Relaxed structures from a DFT study of these cases:
- bis(ethylcyclopentadienyl)ruthenium adsorbed on a full inhibitor layer of trimethoxy(propyl)silane (bound by Si(nPr)(OMe)3 → SiC5H13O2* + CH3O*; 1.7 per nm²) on bare TiN(100)
- the reaction Ru(EtCp)2 → C14H17Ru* + H* (by C-H scission, on the surface's metal atoms; Ru(EtCp)2 = bis(ethylcyclopentadienyl)ruthenium) at a full inhibitor layer of trimethoxy(propyl)silane (bound by Si(nPr)(OMe)3 → SiC5H13O2* + CH3O*; 1.7 per nm²) on bare TiN(100)
- the reaction [CH3O]* + Ru(EtCp)2 → EtCp* + [CH3O]Ru(EtCp) (Ru(EtCp)2 = bis(ethylcyclopentadienyl)ruthenium) at a full inhibitor layer of trimethoxy(propyl)silane (bound by Si(nPr)(OMe)3 → SiC5H13O2* + CH3O*; 1.7 per nm²) on bare TiN(100)
- bis(ethylcyclopentadienyl)ruthenium adsorbed on a full inhibitor layer of trimethoxy(propyl)silane (bound by Si(nPr)(OMe)3 → SiC5H13O2* + CH3O*; 1.7 per nm²), less one molecule per cell, on bare TiN(100)
- the reaction Ru(EtCp)2 → C14H17Ru* + H* (by C-H scission, on the surface's metal atoms; Ru(EtCp)2 = bis(ethylcyclopentadienyl)ruthenium) at a full inhibitor layer of trimethoxy(propyl)silane (bound by Si(nPr)(OMe)3 → SiC5H13O2* + CH3O*; 1.7 per nm²), less one molecule per cell, on bare TiN(100)
- the reaction [CH3O]* + Ru(EtCp)2 → EtCp* + [CH3O]Ru(EtCp) (Ru(EtCp)2 = bis(ethylcyclopentadienyl)ruthenium) at a full inhibitor layer of trimethoxy(propyl)silane (bound by Si(nPr)(OMe)3 → SiC5H13O2* + CH3O*; 1.7 per nm²), less one molecule per cell, on bare TiN(100)

They can include metastable forms and reference structures, such as a clean host or a free molecule. Learned potentials proposed many of the starting structures, and made any amorphous part.

A slab (C26H50N80O6RuSi2Ti80), relaxed in r2SCAN+rVV10 with the first 80 atoms held:
245
Lattice="13.3585 0 0 0 13.3585 0 0 0 27.5" pbc="T T F"
N 0 0 6
N 6.679 0 6
Ti 4.676 0.668 6
Ti 11.355 0.668 6
N 2.672 1.336 6
N 9.351 1.336 6
Ti 0.668 2.004 6
Ti 7.347 2.004 6
N 5.343 2.672 6
N 12.023 2.672 6
Ti 3.34 3.34 6
Ti 10.019 3.34 6
N 1.336 4.008 6
N 8.015 4.008 6
Ti 6.011 4.676 6
Ti 12.691 4.676 6
N 4.008 5.343 6
N 10.687 5.343 6
Ti 2.004 6.011 6
Ti 8.683 6.011 6
N 0 6.679 6
N 6.679 6.679 6
Ti 4.676 7.347 6
Ti 11.355 7.347 6
N 2.672 8.015 6
N 9.351 8.015 6
Ti 0.668 8.683 6
Ti 7.347 8.683 6
N 5.343 9.351 6
N 12.023 9.351 6
Ti 3.34 10.019 6
Ti 10.019 10.019 6
N 1.336 10.687 6
N 8.015 10.687 6
Ti 6.011 11.355 6
Ti 12.691 11.355 6
N 4.008 12.023 6
N 10.687 12.023 6
Ti 2.004 12.691 6
Ti 8.683 12.691 6
Ti 0 0 8.112
Ti 6.679 0 8.112
N 4.676 0.668 8.112
N 11.355 0.668 8.112
Ti 2.672 1.336 8.112
Ti 9.351 1.336 8.112
N 0.668 2.004 8.112
N 7.347 2.004 8.112
Ti 5.343 2.672 8.112
Ti 12.023 2.672 8.112
N 3.34 3.34 8.112
N 10.019 3.34 8.112
Ti 1.336 4.008 8.112
Ti 8.015 4.008 8.112
N 6.011 4.676 8.112
N 12.691 4.676 8.112
Ti 4.008 5.343 8.112
Ti 10.687 5.343 8.112
N 2.004 6.011 8.112
N 8.683 6.011 8.112
Ti 0 6.679 8.112
Ti 6.679 6.679 8.112
N 4.676 7.347 8.112
N 11.355 7.347 8.112
Ti 2.672 8.015 8.112
Ti 9.351 8.015 8.112
N 0.668 8.683 8.112
N 7.347 8.683 8.112
Ti 5.343 9.351 8.112
Ti 12.023 9.351 8.112
N 3.34 10.019 8.112
N 10.019 10.019 8.112
Ti 1.336 10.687 8.112
Ti 8.015 10.687 8.112
N 6.011 11.355 8.112
N 12.691 11.355 8.112
Ti 4.008 12.023 8.112
Ti 10.687 12.023 8.112
N 2.004 12.691 8.112
N 8.683 12.691 8.112
Ti 11.345 0.639 10.206
Ti 4.686 0.681 10.232
N 2.669 1.337 10.235
N 9.345 1.338 10.236
Ti 0.664 1.998 10.201
Ti 7.336 2 10.197
N 5.345 2.673 10.236
N 12.029 2.668 10.233
Ti 10.023 3.336 10.227
Ti 3.357 3.352 10.218
N 1.34 4.011 10.234
N 8.004 4.003 10.241
Ti 5.975 4.675 10.213
Ti 12.697 4.705 10.221
N 10.693 5.352 10.235
Ti 2.032 6.032 10.225
Ti 8.69 6.009 10.227
N 0.013 6.68 10.247
N 6.671 6.68 10.239
Ti 4.655 7.351 10.227
Ti 11.364 7.357 10.2
N 9.349 8.025 10.243
Ti 7.318 8.693 10.216
N 5.343 9.348 10.242
N 12.027 9.348 10.248
Ti 3.367 9.976 10.206
Ti 10.042 10.037 10.219
N 1.337 10.681 10.244
N 8.015 10.686 10.236
Ti 12.658 11.348 10.221
Ti 6.002 11.356 10.215
N 4.004 12.018 10.23
Ti 2.006 12.681 10.216
Ti 8.695 12.692 10.218
N 0 13.352 10.234
N 6.683 13.355 10.248
N 4.005 5.348 10.27
N 2.67 8.015 10.262
Ti 0.671 8.664 10.253
N 10.682 12.023 10.262
Ti 2.646 1.301 12.217
Ti 9.447 1.323 12.227
Ti 12.048 2.686 12.214
Ti 1.352 3.975 12.216
Ti 8.045 4.092 12.22
Ti 10.663 5.26 12.22
Ti 6.656 6.679 12.223
Ti 9.251 8.023 12.226
Ti 1.359 10.685 12.225
Ti 8.035 10.685 12.223
Ti 3.987 12.025 12.224
Ti 13.341 13.345 12.226
Ti 5.217 2.721 12.278
N 6.026 4.678 12.305
Ti 0.13 6.628 12.29
N 4.693 7.35 12.333
Ti 12.039 9.479 12.296
N 3.321 10.036 12.274
N 10.004 10.009 12.335
N 6.018 11.366 12.327
N 8.676 12.698 12.32
Ti 6.642 13.242 12.283
N 4.663 0.664 12.358
N 11.367 0.681 12.357
N 0.667 1.997 12.381
N 3.314 3.322 12.356
N 10.028 3.338 12.395
N 12.696 4.665 12.362
N 2.015 6.001 12.378
N 8.673 6.012 12.397
Ti 2.711 8.051 12.42
N 0.668 8.692 12.35
N 7.342 8.686 12.402
N 12.703 11.364 12.372
N 1.998 12.684 12.388
Ti 5.358 9.391 12.458
Ti 10.657 12.036 12.529
Ti 3.996 5.364 12.554
N 7.389 2.035 12.695
N 11.297 7.321 12.689
Si 7.016 1.863 14.345
Si 11.684 7.449 14.345
H 2.601 7.961 14.335
O 4.215 5.265 14.395
O 10.535 12.006 14.402
O 6.797 0.225 14.514
O 5.529 2.604 14.472
O 13.17 6.697 14.492
O 11.925 9.086 14.49
C 5 9.84 14.513
H 3.308 11.371 14.505
H 9.998 1.848 14.609
H 6.254 5.484 14.678
H 8.562 11.488 14.749
H 8.621 7.304 14.862
H 3.997 1.383 15.147
H 12.848 4.722 15.071
H 1.18 5.309 15.092
C 3.996 10.731 15.057
C 5.29 5.581 15.215
H 9.772 10.258 15.178
C 9.58 11.339 15.156
H 3.768 3.154 15.326
C 0.142 5.565 15.311
H 0.323 9.824 15.315
C 4.48 2.332 15.403
H 8.353 3.573 15.441
H 10.464 5.667 15.433
H 12.223 10.861 15.45
C 12.606 9.843 15.506
H 6.45 11.799 15.469
C 9.543 1.764 15.608
C 8.198 2.5 15.621
H 5.19 6.608 15.591
C 10.563 6.743 15.647
H 6.345 8.455 15.637
Ru 3.476 8.759 15.61
C 5.557 9.197 15.674
C 6.483 12.859 15.712
H 9.397 0.694 15.772
C 9.168 7.354 15.814
H 5.341 4.901 16.078
H 1.014 8.018 16.085
H 9.255 8.415 16.063
H 5.503 13.151 16.093
H 2.949 6.189 16.154
H 9.566 11.706 16.193
H 4.877 2.28 16.419
H 10.727 3.38 16.438
H 0.069 5.835 16.364
H 12.408 9.411 16.489
C 3.981 10.636 16.498
H 7.25 13.046 16.468
H 11.493 1.789 16.561
C 10.539 2.318 16.617
H 7.738 2.436 16.617
H 8.233 5.582 16.649
H 11.101 6.79 16.605
C 8.359 6.641 16.892
C 2.772 6.938 16.918
C 1.759 7.95 16.863
C 4.98 9.707 16.897
H 7.365 7.076 17.008
H 3.323 11.174 17.168
H 10.157 2.22 17.637
H 3.616 4.214 17.698
H 8.866 6.7 17.858
H 7.472 10.183 17.918
H 5.233 6.085 18.161
C 3.259 6.891 18.247
C 1.647 8.504 18.167
C 5.464 9.428 18.278
H 5.762 8.379 18.362
H 0.995 9.321 18.452
C 6.654 10.326 18.631
H 6.368 11.38 18.599
C 3.893 4.5 18.715
C 4.319 5.971 18.757
C 2.556 7.85 19.002
H 4.652 9.574 18.994
H 4.697 3.839 19.052
H 3.022 4.333 19.351
H 7.034 10.109 19.632
H 4.58 6.246 19.784
H 2.75 8.083 20.042

A slab (C18H38N80O5Si2Ti80), relaxed in r2SCAN+rVV10 with the first 80 atoms held:
223
Lattice="13.3585 0 0 0 13.3585 0 0 0 27.5" pbc="T T F"
N 0 0 6
N 6.679 0 6
Ti 4.676 0.668 6
Ti 11.355 0.668 6
N 2.672 1.336 6
N 9.351 1.336 6
Ti 0.668 2.004 6
Ti 7.347 2.004 6
N 5.343 2.672 6
N 12.023 2.672 6
Ti 3.34 3.34 6
Ti 10.019 3.34 6
N 1.336 4.008 6
N 8.015 4.008 6
Ti 6.011 4.676 6
Ti 12.691 4.676 6
N 4.008 5.343 6
N 10.687 5.343 6
Ti 2.004 6.011 6
Ti 8.683 6.011 6
N 0 6.679 6
N 6.679 6.679 6
Ti 4.676 7.347 6
Ti 11.355 7.347 6
N 2.672 8.015 6
N 9.351 8.015 6
Ti 0.668 8.683 6
Ti 7.347 8.683 6
N 5.343 9.351 6
N 12.023 9.351 6
Ti 3.34 10.019 6
Ti 10.019 10.019 6
N 1.336 10.687 6
N 8.015 10.687 6
Ti 6.011 11.355 6
Ti 12.691 11.355 6
N 4.008 12.023 6
N 10.687 12.023 6
Ti 2.004 12.691 6
Ti 8.683 12.691 6
Ti 0 0 8.112
Ti 6.679 0 8.112
N 4.676 0.668 8.112
N 11.355 0.668 8.112
Ti 2.672 1.336 8.112
Ti 9.351 1.336 8.112
N 0.668 2.004 8.112
N 7.347 2.004 8.112
Ti 5.343 2.672 8.112
Ti 12.023 2.672 8.112
N 3.34 3.34 8.112
N 10.019 3.34 8.112
Ti 1.336 4.008 8.112
Ti 8.015 4.008 8.112
N 6.011 4.676 8.112
N 12.691 4.676 8.112
Ti 4.008 5.343 8.112
Ti 10.687 5.343 8.112
N 2.004 6.011 8.112
N 8.683 6.011 8.112
Ti 0 6.679 8.112
Ti 6.679 6.679 8.112
N 4.676 7.347 8.112
N 11.355 7.347 8.112
Ti 2.672 8.015 8.112
Ti 9.351 8.015 8.112
N 0.668 8.683 8.112
N 7.347 8.683 8.112
Ti 5.343 9.351 8.112
Ti 12.023 9.351 8.112
N 3.34 10.019 8.112
N 10.019 10.019 8.112
Ti 1.336 10.687 8.112
Ti 8.015 10.687 8.112
N 6.011 11.355 8.112
N 12.691 11.355 8.112
Ti 4.008 12.023 8.112
Ti 10.687 12.023 8.112
N 2.004 12.691 8.112
N 8.683 12.691 8.112
N 6.676 0.006 10.239
Ti 4.691 0.674 10.248
Ti 11.361 0.666 10.217
N 2.676 1.34 10.246
N 9.346 1.335 10.243
Ti 0.668 1.994 10.21
Ti 7.336 1.999 10.175
N 12.03 2.672 10.237
Ti 10.019 3.335 10.231
Ti 3.363 3.36 10.229
N 1.339 4.003 10.237
N 8.005 4.001 10.247
Ti 5.981 4.669 10.223
Ti 12.691 4.693 10.224
N 10.691 5.351 10.244
Ti 2.01 6.009 10.218
Ti 8.69 6.01 10.233
N 0.003 6.68 10.249
N 6.677 6.677 10.233
Ti 4.667 7.317 10.201
Ti 11.365 7.352 10.152
N 2.668 8.019 10.238
N 9.361 8.011 10.242
Ti 0.643 8.682 10.248
Ti 7.351 8.683 10.21
N 5.339 9.346 10.235
N 12.023 9.348 10.25
Ti 3.329 10.026 10.214
Ti 10.042 10.004 10.228
N 1.337 10.684 10.243
N 8.018 10.684 10.233
Ti 12.705 11.343 10.233
Ti 6.006 11.374 10.232
N 4.004 12.024 10.242
N 10.685 12.024 10.24
Ti 2 12.686 10.178
Ti 8.659 12.7 10.223
N 0 13.356 10.238
N 5.347 2.671 10.26
N 4.002 5.344 10.267
Ti 2.653 1.294 12.244
Ti 9.451 1.321 12.231
Ti 12.048 2.677 12.229
Ti 1.352 3.981 12.225
Ti 8.043 4.087 12.228
Ti 10.668 5.259 12.234
Ti 6.661 6.671 12.218
Ti 2.679 8.041 12.219
Ti 9.259 8.026 12.236
Ti 5.359 9.367 12.217
Ti 8.035 10.677 12.217
Ti 10.665 12.028 12.222
N 2.006 12.705 12.22
N 4.67 0.671 12.345
N 0.672 1.999 12.348
Ti 5.219 2.736 12.309
N 6.018 4.684 12.341
Ti 0.109 6.621 12.294
N 4.677 7.371 12.331
Ti 12.06 9.486 12.299
N 3.346 10.002 12.346
Ti 1.367 10.717 12.299
Ti 3.961 12.021 12.271
Ti 6.631 13.213 12.287
Ti 0.003 13.337 12.273
N 11.363 0.666 12.406
N 3.32 3.332 12.388
N 10.029 3.334 12.408
N 12.697 4.661 12.371
N 2 6.019 12.371
N 8.675 6.01 12.393
N 0.675 8.691 12.367
N 7.341 8.678 12.392
N 10.014 10.017 12.389
N 6 11.329 12.407
N 12.683 11.369 12.373
N 8.686 12.69 12.384
Ti 3.988 5.39 12.519
N 7.405 2.023 12.722
N 11.289 7.304 12.792
Si 7.083 1.773 14.365
O 4.08 5.499 14.415
Si 11.705 7.527 14.415
O 6.651 0.156 14.495
O 13.195 6.767 14.518
O 5.692 2.652 14.576
O 12.014 9.163 14.558
H 12.726 1.821 14.816
H 1.832 2.467 14.773
H 8.749 6.587 14.824
H 1.057 10.435 14.81
C 1.497 11.428 14.774
H 6.083 5.773 14.866
H 9.089 9.099 14.918
H 3.678 10.991 14.9
C 2.879 11.723 14.879
C 0.791 12.657 14.939
H 13.073 12.758 15.03
C 1.727 0.336 15.133
H 9.216 3.967 15.089
H 5.042 7.207 15.067
C 3.018 13.108 15.07
H 3.962 0.266 15.175
C 5.069 6.108 15.168
H 1.743 6.443 15.195
H 10.844 10.743 15.176
H 6.511 11.628 15.247
H 8.17 12.276 15.177
H 1.196 8.138 15.286
C 0.897 7.094 15.42
C 7.124 12.517 15.393
H 9.228 1.504 15.495
C 1.425 1.761 15.512
H 4.133 3.501 15.575
C 11.642 10.101 15.563
C 8.326 2.098 15.707
C 13.304 2.062 15.715
C 9.122 7.073 15.732
C 8.66 8.526 15.749
H 7.574 8.587 15.652
C 4.969 2.84 15.795
H 10.875 5.811 15.831
C 10.644 6.884 15.805
H 12.509 10.709 15.816
H 13.148 3.119 15.943
C 8.719 3.552 15.976
H 7.819 4.158 16.132
H 4.609 1.886 16.183
H 4.958 5.87 16.236
H 1.96 1.991 16.442
H 7.028 12.856 16.427
H 12.891 1.467 16.534
H 5.616 3.313 16.538
H 0.571 6.937 16.452
H 11.282 9.588 16.456
H 7.915 1.664 16.631
H 8.654 6.545 16.569
H 8.949 9.026 16.678
H 11.033 7.279 16.754
H 10.578 3.133 17.006
C 9.638 3.662 17.187
H 9.877 4.697 17.432
H 9.169 3.212 18.066

A molecule (C8H12ORu), relaxed in r2SCAN+rVV10:
22
C8H12ORu
C 0.866 -2.316 -2.65
O -0.032 -1.261 -2.457
H 0.969 -2.907 -1.734
H 0.507 -2.97 -3.451
H 1.851 -1.929 -2.931
Ru -0.725 0.066 -1.367
C -1.576 0.195 0.551
C -0.164 0.483 0.593
C 0.867 -0.235 1.397
C 1.006 0.356 2.802
C 0.041 1.653 -0.222
C -1.222 2.071 -0.744
C -2.217 1.175 -0.268
H -2.061 -0.635 1.045
H 0.598 -1.293 1.462
H 1.827 -0.185 0.874
H 1.762 -0.179 3.378
H 0.06 0.296 3.343
H 1.295 1.407 2.754
H 0.994 2.123 -0.416
H -1.385 2.888 -1.43
H -3.263 1.196 -0.53

A slab (C26H50N80O6RuSi2Ti80), relaxed in r2SCAN+rVV10 with the first 80 atoms held:
245
Lattice="13.3585 0 0 0 13.3585 0 0 0 27.5" pbc="T T F"
N 0 0 6
N 6.679 0 6
Ti 4.676 0.668 6
Ti 11.355 0.668 6
N 2.672 1.336 6
N 9.351 1.336 6
Ti 0.668 2.004 6
Ti 7.347 2.004 6
N 5.343 2.672 6
N 12.023 2.672 6
Ti 3.34 3.34 6
Ti 10.019 3.34 6
N 1.336 4.008 6
N 8.015 4.008 6
Ti 6.011 4.676 6
Ti 12.691 4.676 6
N 4.008 5.343 6
N 10.687 5.343 6
Ti 2.004 6.011 6
Ti 8.683 6.011 6
N 0 6.679 6
N 6.679 6.679 6
Ti 4.676 7.347 6
Ti 11.355 7.347 6
N 2.672 8.015 6
N 9.351 8.015 6
Ti 0.668 8.683 6
Ti 7.347 8.683 6
N 5.343 9.351 6
N 12.023 9.351 6
Ti 3.34 10.019 6
Ti 10.019 10.019 6
N 1.336 10.687 6
N 8.015 10.687 6
Ti 6.011 11.355 6
Ti 12.691 11.355 6
N 4.008 12.023 6
N 10.687 12.023 6
Ti 2.004 12.691 6
Ti 8.683 12.691 6
Ti 0 0 8.112
Ti 6.679 0 8.112
N 4.676 0.668 8.112
N 11.355 0.668 8.112
Ti 2.672 1.336 8.112
Ti 9.351 1.336 8.112
N 0.668 2.004 8.112
N 7.347 2.004 8.112
Ti 5.343 2.672 8.112
Ti 12.023 2.672 8.112
N 3.34 3.34 8.112
N 10.019 3.34 8.112
Ti 1.336 4.008 8.112
Ti 8.015 4.008 8.112
N 6.011 4.676 8.112
N 12.691 4.676 8.112
Ti 4.008 5.343 8.112
Ti 10.687 5.343 8.112
N 2.004 6.011 8.112
N 8.683 6.011 8.112
Ti 0 6.679 8.112
Ti 6.679 6.679 8.112
N 4.676 7.347 8.112
N 11.355 7.347 8.112
Ti 2.672 8.015 8.112
Ti 9.351 8.015 8.112
N 0.668 8.683 8.112
N 7.347 8.683 8.112
Ti 5.343 9.351 8.112
Ti 12.023 9.351 8.112
N 3.34 10.019 8.112
N 10.019 10.019 8.112
Ti 1.336 10.687 8.112
Ti 8.015 10.687 8.112
N 6.011 11.355 8.112
N 12.691 11.355 8.112
Ti 4.008 12.023 8.112
Ti 10.687 12.023 8.112
N 2.004 12.691 8.112
N 8.683 12.691 8.112
N 0.003 0.005 10.226
N 6.686 0.001 10.23
Ti 11.355 0.64 10.209
Ti 4.687 0.683 10.244
N 2.672 1.344 10.241
N 9.348 1.337 10.231
Ti 0.676 2.028 10.199
Ti 7.337 1.997 10.199
N 12.029 2.67 10.23
Ti 10.023 3.338 10.237
Ti 3.333 3.364 10.247
N 8.004 4.002 10.238
Ti 5.98 4.666 10.221
Ti 12.725 4.693 10.223
N 10.693 5.352 10.236
Ti 2.005 5.987 10.232
Ti 8.677 6.012 10.224
N 0.004 6.682 10.239
N 6.674 6.676 10.23
Ti 4.669 7.317 10.2
Ti 11.361 7.354 10.177
N 2.671 8.01 10.232
N 9.358 8.021 10.243
Ti 0.646 8.672 10.232
Ti 7.35 8.683 10.212
N 5.344 9.344 10.232
N 12.02 9.346 10.24
Ti 3.345 10.011 10.203
Ti 10.045 10.037 10.218
N 1.334 10.682 10.233
N 8.018 10.685 10.232
Ti 12.669 11.349 10.231
Ti 6.014 11.374 10.222
N 4.006 12.022 10.228
Ti 1.999 12.694 10.211
Ti 8.692 12.692 10.212
N 5.339 2.674 10.255
N 1.337 4.005 10.261
N 4.003 5.343 10.274
N 10.684 12.023 10.26
Ti 2.737 1.278 12.221
Ti 9.447 1.31 12.213
Ti 11.96 2.718 12.208
Ti 8.063 4.096 12.221
Ti 10.658 5.281 12.218
Ti 6.662 6.673 12.217
Ti 2.686 8.021 12.215
Ti 9.252 8.023 12.229
Ti 5.357 9.367 12.218
Ti 1.379 10.678 12.212
Ti 8.036 10.685 12.216
Ti 3.993 12.003 12.211
Ti 13.314 13.272 12.212
Ti 5.243 2.744 12.298
N 6.028 4.683 12.332
N 12.668 4.682 12.313
Ti 0.097 6.64 12.28
N 4.685 7.374 12.324
Ti 12.042 9.494 12.286
N 10 10.009 12.342
N 8.673 12.695 12.314
Ti 6.624 13.228 12.268
N 4.675 0.654 12.392
N 11.365 0.678 12.354
N 0.653 1.956 12.419
N 3.331 3.331 12.407
N 10.014 3.342 12.417
Ti 1.367 4.065 12.426
N 2.014 6.032 12.4
N 8.673 6.024 12.403
N 0.679 8.698 12.354
N 7.341 8.682 12.393
N 3.343 10.011 12.385
N 6.006 11.328 12.396
N 12.704 11.357 12.383
N 2.005 12.682 12.364
Ti 4.007 5.381 12.536
Ti 10.642 12.034 12.521
N 7.39 2.01 12.656
N 11.316 7.334 12.719
H 0.712 2.077 13.455
Si 7.127 1.789 14.313
O 4.199 5.504 14.42
Si 11.721 7.531 14.356
O 10.525 12.055 14.415
O 6.778 0.158 14.492
O 13.212 6.8 14.493
O 11.941 9.174 14.51
O 5.728 2.633 14.581
C 0.901 3.855 14.63
H 13.009 13.077 14.612
H 12.01 3.613 14.689
H 2.38 13.336 14.701
H 5.584 6.997 14.79
H 8.535 11.638 14.796
H 6.162 5.327 15.042
H 1.32 8.173 15.015
C 5.281 5.987 15.134
H 1.76 6.448 15.141
H 0.29 10.167 15.132
H 9.356 1.532 15.197
H 8.892 3.218 15.236
C 12.95 3.729 15.223
C 9.549 11.459 15.2
H 5.936 11.783 15.157
H 4.839 13.185 15.16
C 0.97 7.178 15.306
H 9.694 10.368 15.274
C 0.272 0.037 15.443
H 10.4 5.789 15.395
H 9.542 7.312 15.411
C 5.863 12.852 15.358
C 1.694 0.166 15.514
C 8.525 2.208 15.463
H 3.894 2.263 15.453
C 12.63 9.97 15.479
C 10.525 6.861 15.608
H 12.099 10.916 15.563
C 4.891 2.6 15.739
H 2.835 4.179 15.675
C 1.773 4.013 15.761
Ru 0.763 2.092 16.076
H 4.82 3.607 16.147
H 5.04 6.079 16.205
H 9.559 11.871 16.221
H 0.683 7.177 16.359
H 12.672 9.458 16.442
H 6.117 13.042 16.404
H 5.301 1.93 16.5
C 13.02 3.859 16.647
C 13.1 0.278 16.744
C 2.032 0.498 16.862
H 12.052 0.231 17
C 8.241 2.08 16.965
C 1.04 4.035 16.994
C 10.899 7.046 17.083
H 3.03 0.647 17.25
H 7.799 1.101 17.182
H 7.499 2.829 17.261
H 12.191 3.827 17.341
H 11.861 6.559 17.275
H 11.034 8.111 17.3
C 0.827 0.564 17.634
H 10.233 1.475 17.558
H 9.976 3.211 17.584
C 9.504 2.25 17.799
H 9.688 5.412 17.827
H 2.447 6.235 17.918
H 8.883 6.977 17.872
C 9.842 6.476 18.02
H 2.579 3.777 18.43
C 1.609 4.281 18.355
H 0.831 6.293 18.628
C 1.79 5.77 18.656
H 9.297 2.206 18.871
C 0.753 0.784 19.112
H 12.485 2.213 19.072
H 0.963 3.83 19.114
H 10.125 6.589 19.069
H 11.972 0.563 19.416
H 1.545 1.48 19.404
C 12.761 1.296 19.597
H 2.228 5.922 19.645
H 0.981 13.197 19.619
H 12.782 1.503 20.668

A slab (C12H32N80O6Si2Ti80), relaxed in r2SCAN+rVV10 with the first 80 atoms held:
212
Lattice="13.3585 0 0 0 13.3585 0 0 0 25" pbc="T T F"
N 0 0 6
N 6.679 0 6
Ti 4.676 0.668 6
Ti 11.355 0.668 6
N 2.672 1.336 6
N 9.351 1.336 6
Ti 0.668 2.004 6
Ti 7.347 2.004 6
N 5.343 2.672 6
N 12.023 2.672 6
Ti 3.34 3.34 6
Ti 10.019 3.34 6
N 1.336 4.008 6
N 8.015 4.008 6
Ti 6.011 4.676 6
Ti 12.691 4.676 6
N 4.008 5.343 6
N 10.687 5.343 6
Ti 2.004 6.011 6
Ti 8.683 6.011 6
N 0 6.679 6
N 6.679 6.679 6
Ti 4.676 7.347 6
Ti 11.355 7.347 6
N 2.672 8.015 6
N 9.351 8.015 6
Ti 0.668 8.683 6
Ti 7.347 8.683 6
N 5.343 9.351 6
N 12.023 9.351 6
Ti 3.34 10.019 6
Ti 10.019 10.019 6
N 1.336 10.687 6
N 8.015 10.687 6
Ti 6.011 11.355 6
Ti 12.691 11.355 6
N 4.008 12.023 6
N 10.687 12.023 6
Ti 2.004 12.691 6
Ti 8.683 12.691 6
Ti 0 0 8.112
Ti 6.679 0 8.112
N 4.676 0.668 8.112
N 11.355 0.668 8.112
Ti 2.672 1.336 8.112
Ti 9.351 1.336 8.112
N 0.668 2.004 8.112
N 7.347 2.004 8.112
Ti 5.343 2.672 8.112
Ti 12.023 2.672 8.112
N 3.34 3.34 8.112
N 10.019 3.34 8.112
Ti 1.336 4.008 8.112
Ti 8.015 4.008 8.112
N 6.011 4.676 8.112
N 12.691 4.676 8.112
Ti 4.008 5.343 8.112
Ti 10.687 5.343 8.112
N 2.004 6.011 8.112
N 8.683 6.011 8.112
Ti 0 6.679 8.112
Ti 6.679 6.679 8.112
N 4.676 7.347 8.112
N 11.355 7.347 8.112
Ti 2.672 8.015 8.112
Ti 9.351 8.015 8.112
N 0.668 8.683 8.112
N 7.347 8.683 8.112
Ti 5.343 9.351 8.112
Ti 12.023 9.351 8.112
N 3.34 10.019 8.112
N 10.019 10.019 8.112
Ti 1.336 10.687 8.112
Ti 8.015 10.687 8.112
N 6.011 11.355 8.112
N 12.691 11.355 8.112
Ti 4.008 12.023 8.112
Ti 10.687 12.023 8.112
N 2.004 12.691 8.112
N 8.683 12.691 8.112
N 0 -0.001 10.235
N 6.686 0.003 10.239
Ti 11.347 0.638 10.205
Ti 4.687 0.68 10.237
N 2.67 1.341 10.239
N 9.347 1.337 10.239
Ti 0.665 2.003 10.203
Ti 7.335 1.998 10.193
N 5.345 2.671 10.246
N 12.027 2.668 10.236
Ti 10.021 3.336 10.229
Ti 3.36 3.357 10.225
N 1.338 4.006 10.235
N 8.005 3.999 10.244
Ti 5.981 4.668 10.223
Ti 12.693 4.701 10.217
N 10.69 5.35 10.238
Ti 2.016 6.009 10.218
Ti 8.686 6.006 10.231
N 0.006 6.68 10.238
N 6.677 6.677 10.234
Ti 4.669 7.318 10.2
Ti 11.361 7.354 10.194
N 2.672 8.017 10.235
N 9.357 8.021 10.242
Ti 0.646 8.674 10.241
Ti 7.35 8.683 10.211
N 5.345 9.346 10.235
N 12.022 9.35 10.24
Ti 3.345 10.013 10.206
Ti 10.047 10.039 10.221
N 1.333 10.684 10.237
N 8.018 10.685 10.234
Ti 6.011 11.377 10.23
Ti 12.667 11.35 10.224
N 4.004 12.024 10.231
Ti 2.002 12.687 10.208
Ti 8.693 12.691 10.218
N 4.003 5.343 10.266
N 10.684 12.024 10.265
Ti 2.647 1.306 12.221
Ti 9.45 1.32 12.223
Ti 12.048 2.686 12.219
Ti 1.351 3.982 12.222
Ti 8.046 4.095 12.227
Ti 10.664 5.256 12.225
Ti 6.66 6.673 12.22
Ti 2.687 8.034 12.218
Ti 9.25 8.022 12.228
Ti 5.359 9.367 12.223
Ti 1.369 10.689 12.218
Ti 8.035 10.683 12.219
Ti 3.984 12.016 12.217
Ti 13.34 13.347 12.227
Ti 5.217 2.735 12.288
N 6.019 4.683 12.342
Ti 0.111 6.621 12.273
N 4.68 7.369 12.335
Ti 12.048 9.488 12.281
N 10.007 10.006 12.343
N 8.676 12.697 12.327
Ti 6.64 13.225 12.278
N 4.662 0.661 12.372
N 11.365 0.682 12.36
N 0.667 1.997 12.38
N 3.316 3.329 12.38
N 10.026 3.333 12.406
N 12.694 4.661 12.362
N 2.004 6.016 12.374
N 8.678 6.015 12.409
N 0.679 8.692 12.37
N 7.341 8.682 12.397
N 3.341 10.016 12.389
N 6.003 11.336 12.403
N 12.708 11.369 12.374
N 2.002 12.688 12.39
Ti 3.986 5.386 12.517
Ti 10.654 12.032 12.529
N 7.384 2.023 12.695
N 11.324 7.323 12.699
Si 7.034 1.823 14.338
Si 11.699 7.51 14.341
O 4.068 5.47 14.417
O 10.541 12.009 14.418
O 6.754 0.179 14.507
O 5.587 2.623 14.521
O 13.155 6.71 14.517
O 11.957 9.146 14.508
H 8.55 11.643 14.831
H 5.412 6.958 14.921
H 4.855 12.902 15.031
H 9.297 2.061 15.128
H 6.016 5.289 15.086
H 0.391 9.975 15.123
C 5.121 5.926 15.195
H 1.636 6.146 15.223
H 9.453 7.295 15.206
H 1.364 7.896 15.187
H 9.67 10.302 15.191
C 9.566 11.4 15.193
H 3.948 1.669 15.357
H 3.967 3.455 15.426
H 10.345 5.817 15.442
C 0.899 6.929 15.401
C 12.706 9.916 15.448
H 6.198 11.811 15.443
C 5.884 12.854 15.402
C 4.571 2.553 15.522
H 12.271 10.915 15.464
C 8.329 2.353 15.564
H 8.355 3.451 15.603
C 10.423 6.908 15.552
H 9.624 11.743 16.238
H 4.847 5.939 16.261
H 0.563 6.905 16.44
H 12.665 9.46 16.44
H 5.931 13.29 16.402
H 5.02 2.502 16.517
H 8.165 0.675 16.908
C 8.234 1.766 16.977
C 10.611 7.273 17.028
H 10.69 8.36 17.127
H 10.357 1.753 17.379
H 11.554 6.857 17.399
H 7.316 2.108 17.468
H 8.514 7.21 17.561
C 9.439 2.134 17.833
H 9.362 5.687 17.818
H 9.539 3.218 17.923
C 9.459 6.773 17.892
H 9.362 1.718 18.84
H 9.6 7.028 18.944
